Relaxed point defects in BaCuTe2 (P4/nmm)

Each is one defect in a periodic cell, named by the atoms that it adds and removes. Nearby atoms may have rearranged, and its site needn't be the most stable one. Unless it was free, the lattice is the bulk crystal's, which may come from another functional.

One Cu vacancy (Ba12Cu11Te24), relaxed in r2SCAN+rVV10:
47
Lattice="-4.8767 9.7535 0 0 -4.8767 -10.205 -14.6302 -9.7535 -20.41" pbc="T T T"
Cu -15.876 -10.931 -29.457
Ba -18.291 -3.665 -27.498
Te -15.837 -6.104 -26.925
Te -13.425 -8.508 -24.102
Te -18.289 -3.659 -24.068
Ba -11.024 -11.005 -23.431
Ba -15.897 -6.052 -23.424
Cu -13.416 -8.515 -21.562
Cu -13.408 -3.649 -21.549
Te -10.975 -8.512 -20.418
Te -13.433 -6.097 -20.396
Te -10.972 -3.659 -20.411
Te -15.809 -3.641 -20.414
Te -18.312 -1.16 -20.416
Te -13.421 -1.204 -20.404
Cu -15.897 -1.222 -19.256
Cu -10.974 -1.217 -19.255
Cu -10.973 -6.098 -19.249
Ba -13.42 -3.661 -17.404
Ba -8.523 -3.658 -17.412
Ba -13.412 1.218 -17.372
Te -10.961 -6.081 -16.717
Te -6.095 -6.101 -16.723
Te -10.969 -1.221 -16.721
Te -8.534 -3.66 -13.907
Te -13.401 1.223 -13.888
Te -8.544 1.216 -13.893
Ba -6.095 -6.091 -13.235
Ba -10.971 -1.226 -13.234
Ba -6.048 -1.186 -13.227
Cu -8.54 -3.661 -11.375
Cu -3.648 -3.677 -11.355
Cu -8.537 1.2 -11.35
Te -6.095 -3.682 -10.221
Te -1.217 -3.656 -10.191
Te -3.633 -1.276 -10.215
Te -8.526 -1.238 -10.2
Te -6.136 1.206 -10.211
Te -8.512 3.66 -10.198
Cu -6.052 -1.208 -9.056
Cu -6.067 3.626 -9.048
Ba -3.66 1.225 -7.181
Ba -8.53 6.107 -7.196
Te -1.232 -1.205 -6.51
Te -6.114 3.646 -6.51
Te -3.644 1.196 -3.691
Ba -1.172 -1.262 -3.015
